Relaxed structures: Fm-3m CaF2(110) on Pnma NdGaO3(001)

2 cells of CaF2(110) on 1 of NdGaO3(001), with [001] along [100]; the film is strained by +1.4% and +0.4% in the plane and −0.7% along its normal. The learned potential PET-MAD placed the film on the substrate, for up to three pairs of terminations. DFT then relaxed up to 6 Å on each side of the interface, with the rest of the substrate held and the rest of the film rigid, and the same atoms of each slab alone.

The interface (20 Ca, 40 F, 14 Ga, 14 Nd and 42 O atoms), relaxed in r2SCAN+rVV10:
130
Lattice="5.5025 0 0 0 7.7085 0 0 0 51.2" pbc="T T F"
O 3.449 0.151 6.713
O 1.671 3.879 6.728
O 0.166 6.019 7.407
Ga 5.07 0.04 7.672
Nd 2.57 5.934 7.742
Nd 2.657 2.074 7.777
Ga 0.163 4.015 7.765
O 0.077 1.833 7.885
O 4.004 4.089 8.599
O 1.39 7.52 9.341
O 4.171 7.469 9.305
O 1.181 4.035 9.432
O 2.804 1.987 10.203
Nd 0.1 1.84 10.464
Nd 5.409 5.813 10.511
Ga 2.779 0.016 10.612
Ga 2.717 3.843 10.664
O 2.833 5.734 10.92
O 4.379 3.582 11.7
O 4.317 0.293 11.84
O 1.591 0.33 12.19
O 1.591 3.524 12.19
O 0.095 5.781 12.902
Ga 0 0 13.336
Nd 2.995 1.927 13.279
Ga 0 3.854 13.336
Nd 2.507 5.781 13.392
O 5.408 1.927 13.769
O 3.911 4.184 14.481
O 3.911 7.379 14.481
O 1.16 4.184 14.901
O 1.16 7.379 14.901
O 2.657 1.927 15.613
Ga 2.751 0 16.047
Ga 2.751 3.854 16.047
Nd 5.259 5.781 15.991
Nd 0.244 1.927 16.103
O 2.846 5.781 16.481
O 4.343 0.33 17.193
O 4.343 3.524 17.193
O 1.591 0.33 17.613
O 1.591 3.524 17.613
O 0.095 5.781 18.325
Nd 2.995 1.927 18.702
Ga 0 0 18.759
Ga 0 3.854 18.759
Nd 2.507 5.781 18.815
O 5.408 1.927 19.192
O 3.904 4.212 19.866
O 3.907 7.361 19.91
O 1.216 7.377 20.332
O 1.209 4.168 20.365
O 2.672 1.936 21.029
Nd 5.234 5.788 21.319
Nd 0.315 1.87 21.492
Ga 2.794 3.827 21.502
Ga 2.791 0.023 21.586
O 2.831 5.726 22.096
O 4.449 3.554 22.381
O 4.513 0.215 22.473
O 1.642 0.407 23.13
O 1.487 3.24 23.385
O 0.2 5.72 23.689
Ga 5.359 3.933 23.939
Ga 5.498 7.535 24.072
Nd 2.565 5.871 24.514
O 3.966 0.057 25.125
Nd 2.45 1.82 25.056
O 4.067 3.692 25.174
O 1.19 7.502 25.595
F 1.388 4.399 25.989
Ca 5.084 0.093 27.149
F 3.689 1.923 27.242
F 0.975 2.004 27.156
Ca 5.047 3.81 27.201
F 3.958 5.806 27.324
F 1.03 4.017 29.033
F 1.04 7.591 28.991
Ca 2.37 1.943 29.068
Ca 2.534 5.802 29.138
F 3.761 0.062 29.177
F 3.756 3.825 29.168
F 1.054 1.941 30.95
Ca 5.205 0.017 30.993
F 3.828 1.95 31.028
Ca 5.208 3.875 31.001
F 1.111 5.81 31.021
F 3.872 5.796 31.01
F 1.096 0.019 32.904
F 3.835 0.02 32.903
Ca 2.466 1.947 32.904
F 1.096 3.873 32.904
F 3.835 3.874 32.903
Ca 2.466 5.801 32.904
Ca 5.217 0.02 34.809
F 1.084 1.947 34.808
F 3.848 1.946 34.809
Ca 5.217 3.874 34.809
F 1.084 5.801 34.808
F 3.848 5.8 34.809
F 1.096 0.019 36.714
F 3.835 0.02 36.713
Ca 2.466 1.947 36.713
F 1.096 3.873 36.714
F 3.835 3.874 36.713
Ca 2.466 5.801 36.713
Ca 5.217 0.02 38.618
F 1.084 1.947 38.618
F 3.848 1.946 38.618
Ca 5.217 3.874 38.618
F 1.084 5.801 38.618
F 3.848 5.8 38.618
F 1.095 0.018 40.533
F 3.84 0.018 40.533
Ca 2.466 1.947 40.494
F 1.095 3.873 40.533
F 3.84 3.872 40.533
Ca 2.466 5.801 40.494
F 1.074 1.944 42.401
F 3.852 1.944 42.4
F 1.074 5.798 42.401
F 3.852 5.798 42.4
Ca 5.216 0.017 42.509
Ca 5.216 3.871 42.509
Ca 2.465 1.943 44.156
Ca 2.465 5.797 44.156
F 1.174 0.015 44.346
F 3.758 0.017 44.342
F 1.174 3.87 44.346
F 3.758 3.871 44.342

The strained slab of Fm-3m CaF2(110) alone (20 Ca and 40 F atoms), relaxed in r2SCAN+rVV10:
60
Lattice="5.5025 0 0 0 7.7085 0 0 0 30.24" pbc="T T F"
F 1.055 1.947 6.554
F 3.962 1.947 6.553
F 1.055 5.802 6.554
F 3.962 5.801 6.554
Ca 5.259 0.02 6.721
Ca 5.259 3.874 6.721
Ca 2.508 1.948 8.38
Ca 2.508 5.802 8.38
F 1.144 0.02 8.484
F 3.872 0.02 8.484
F 1.144 3.875 8.484
F 3.872 3.875 8.484
Ca 5.259 0.021 10.389
F 1.128 1.948 10.354
F 3.887 1.948 10.354
Ca 5.259 3.875 10.389
F 1.128 5.802 10.354
F 3.887 5.803 10.354
F 1.138 0.021 12.263
F 3.877 0.022 12.262
Ca 2.508 1.949 12.263
F 1.138 3.875 12.263
F 3.877 3.877 12.262
Ca 2.508 5.803 12.263
Ca 5.259 0.022 14.167
F 1.125 1.949 14.167
F 3.889 1.948 14.168
Ca 5.259 3.876 14.167
F 1.125 5.804 14.167
F 3.889 5.802 14.168
F 1.138 0.021 16.073
F 3.877 0.022 16.072
Ca 2.508 1.949 16.072
F 1.138 3.875 16.073
F 3.877 3.877 16.072
Ca 2.508 5.803 16.072
Ca 5.259 0.022 17.977
F 1.125 1.949 17.977
F 3.889 1.948 17.977
Ca 5.259 3.876 17.977
F 1.125 5.804 17.977
F 3.889 5.802 17.977
F 1.136 0.021 19.892
F 3.881 0.021 19.892
Ca 2.508 1.95 19.853
F 1.136 3.875 19.892
F 3.881 3.875 19.892
Ca 2.508 5.804 19.853
F 1.116 1.946 21.76
F 3.894 1.946 21.759
F 1.116 5.801 21.76
F 3.894 5.801 21.759
Ca 5.258 0.019 21.868
Ca 5.258 3.873 21.868
Ca 2.506 1.945 23.515
Ca 2.506 5.8 23.515
F 1.215 0.018 23.705
F 3.8 0.019 23.701
F 1.215 3.872 23.705
F 3.8 3.873 23.701

The interface (20 Ca, 40 F, 14 Ga, 14 Nd and 42 O atoms), relaxed in r2SCAN+rVV10:
130
Lattice="5.5025 0 0 0 7.7085 0 0 0 51.2" pbc="T T F"
O 1.823 0.044 6.771
O 1.821 3.811 6.772
O 5.271 5.782 7.378
Nd 2.832 1.931 7.705
Nd 2.754 5.785 7.687
O 5.381 1.927 7.811
Ga 0.217 3.917 7.771
Ga 0.218 7.65 7.771
O 4.04 4.003 8.923
O 4.041 7.559 8.924
O 1.213 4.1 9.394
O 1.214 7.458 9.392
O 2.672 1.927 10.124
Nd 0.121 1.928 10.44
Nd 5.337 5.782 10.449
Ga 2.776 0.013 10.516
Ga 2.776 3.843 10.517
O 2.856 5.782 10.838
O 4.34 0.293 11.687
O 4.34 3.561 11.687
O 1.591 0.33 12.107
O 1.591 3.524 12.107
O 0.095 5.781 12.819
Nd 2.995 1.927 13.196
Ga 0 0 13.252
Ga 0 3.854 13.252
Nd 2.507 5.781 13.309
O 5.408 1.927 13.686
O 3.911 4.184 14.398
O 3.911 7.379 14.398
O 1.16 4.184 14.818
O 1.16 7.379 14.818
O 2.657 1.927 15.53
Nd 5.259 5.781 15.908
Ga 2.751 0 15.964
Nd 0.244 1.927 16.02
Ga 2.751 3.854 15.964
O 2.846 5.781 16.397
O 4.343 0.33 17.11
O 4.343 3.524 17.11
O 1.591 0.33 17.53
O 1.591 3.524 17.53
O 0.095 5.781 18.242
Nd 2.995 1.927 18.619
Ga 0 0 18.675
Ga 0 3.854 18.675
Nd 2.507 5.781 18.732
O 5.408 1.927 19.109
O 3.909 4.19 19.8
O 3.909 7.373 19.8
O 1.185 4.181 20.252
O 1.185 7.381 20.252
O 2.637 1.927 20.977
Nd 5.276 5.781 21.338
Ga 2.763 0 21.41
Nd 0.283 1.927 21.412
Ga 2.763 3.854 21.41
O 2.885 5.781 21.867
O 4.429 0.26 22.356
O 4.429 3.594 22.356
O 1.608 0.238 23.055
O 1.608 3.616 23.055
O 0.175 5.781 23.884
Ga 5.331 0.071 23.971
Ga 5.331 3.783 23.97
Nd 2.57 5.781 24.217
O 0.184 1.927 24.481
Nd 2.621 1.927 24.476
O 3.785 3.938 25.034
O 3.785 7.624 25.034
F 2.494 1.927 26.842
F 2.533 5.781 26.89
F 5.273 5.781 27.243
Ca 4.029 3.896 27.273
Ca 4.029 7.666 27.273
F 5.139 1.927 27.395
F 2.611 0.014 29.017
Ca 1.206 1.927 29.02
F 2.611 3.841 29.017
Ca 1.239 5.781 28.995
F 5.419 3.886 29.139
F 5.419 7.676 29.139
F 2.615 1.927 30.938
F 2.622 5.781 30.924
F 5.357 1.927 30.964
Ca 3.998 3.856 30.975
F 5.361 5.781 30.982
Ca 3.998 7.707 30.975
F 2.615 0.001 32.857
F 5.378 -0.001 32.857
Ca 1.246 1.927 32.857
F 2.615 3.855 32.857
F 5.378 3.854 32.857
Ca 1.246 5.782 32.857
Ca 3.997 0 34.762
F 2.627 1.926 34.762
F 5.366 1.928 34.761
Ca 3.997 3.855 34.762
F 2.627 5.781 34.762
F 5.366 5.782 34.761
F 2.615 0.001 36.666
F 5.378 -0.001 36.667
Ca 1.246 1.927 36.666
F 2.615 3.855 36.666
F 5.378 3.854 36.667
Ca 1.246 5.782 36.666
Ca 3.997 0 38.571
F 2.627 1.926 38.572
F 5.366 1.928 38.571
Ca 3.997 3.855 38.571
F 2.627 5.781 38.572
F 5.366 5.782 38.571
Ca 1.246 1.928 40.447
Ca 1.246 5.782 40.447
F 2.619 3.853 40.486
F 5.377 3.853 40.486
F 2.619 7.707 40.486
F 5.377 7.707 40.486
F 2.632 1.925 42.353
F 5.356 1.925 42.354
F 2.632 5.779 42.353
F 5.356 5.779 42.354
Ca 3.996 3.852 42.463
Ca 3.996 7.706 42.463
Ca 1.244 1.924 44.109
Ca 1.244 5.778 44.109
F 2.538 3.852 44.295
F 5.456 3.85 44.299
F 2.538 7.706 44.295
F 5.456 7.705 44.299
